Relaxed point defects in Hf5Ru3 (P4/mmm)

Each is one defect in a periodic cell, named by the atoms that it adds and removes. Nearby atoms may have rearranged, and its site needn't be the most stable one. Unless it was free, the lattice is the bulk crystal's, which may come from another functional.

One Hf vacancy (Hf44Ru27, net moment 2.2 μB), relaxed in r2SCAN:
71
Lattice="9.7232 0 0 0 9.7232 0 0 0 13.7201" pbc="T T T"
Hf 6.482 0 0.003
Hf 6.482 3.241 0.003
Hf 0 6.482 0.003
Hf 3.241 6.482 0.003
Hf 6.482 6.482 0.004
Ru 1.621 1.621 1.576
Ru 4.853 1.621 1.611
Ru 8.111 1.621 1.611
Ru 1.621 4.853 1.611
Ru 4.853 4.853 1.622
Ru 8.111 4.853 1.622
Ru 1.621 8.111 1.611
Ru 4.853 8.111 1.622
Ru 8.111 8.111 1.622
Hf 0.002 0.002 3.189
Hf 3.239 0.002 3.189
Hf 6.482 0.012 3.233
Hf 0.002 3.239 3.189
Hf 3.239 3.239 3.189
Hf 6.482 3.229 3.233
Hf 0.012 6.482 3.233
Hf 3.229 6.482 3.233
Hf 6.482 6.482 3.225
Hf 4.848 4.848 5.25
Hf 8.116 4.848 5.25
Hf 4.848 8.116 5.25
Hf 8.116 8.116 5.25
Hf 4.861 1.621 5.315
Hf 8.103 1.621 5.315
Hf 1.621 4.861 5.315
Hf 1.621 8.103 5.315
Ru 6.482 0.008 6.854
Ru 6.482 3.233 6.854
Ru 3.28 3.28 6.867
Ru 9.684 3.28 6.867
Ru 0.008 6.482 6.854
Ru 3.233 6.482 6.854
Ru 6.482 6.482 6.857
Ru 3.28 9.684 6.867
Ru 9.684 9.684 6.867
Hf 1.621 1.621 8.286
Hf 4.86 1.621 8.463
Hf 8.104 1.621 8.463
Hf 1.621 4.86 8.463
Hf 4.857 4.857 8.462
Hf 8.107 4.857 8.462
Hf 1.621 8.104 8.463
Hf 4.857 8.107 8.462
Hf 8.107 8.107 8.462
Hf 0.008 0.008 10.48
Hf 3.233 0.008 10.48
Hf 0.008 3.233 10.48
Hf 3.233 3.233 10.48
Hf 6.482 3.242 10.507
Hf 3.242 6.482 10.507
Hf 6.482 6.482 10.507
Hf 9.722 6.482 10.507
Hf 6.482 9.722 10.507
Ru 1.621 1.621 12.1
Ru 4.86 1.621 12.111
Ru 8.105 1.621 12.111
Ru 1.621 4.86 12.111
Ru 4.862 4.862 12.117
Ru 8.102 4.862 12.117
Ru 1.621 8.105 12.111
Ru 4.862 8.102 12.117
Ru 8.102 8.102 12.117
Hf -0.001 -0.001 13.7
Hf 3.242 -0.001 13.7
Hf -0.001 3.242 13.7
Hf 3.242 3.242 13.7
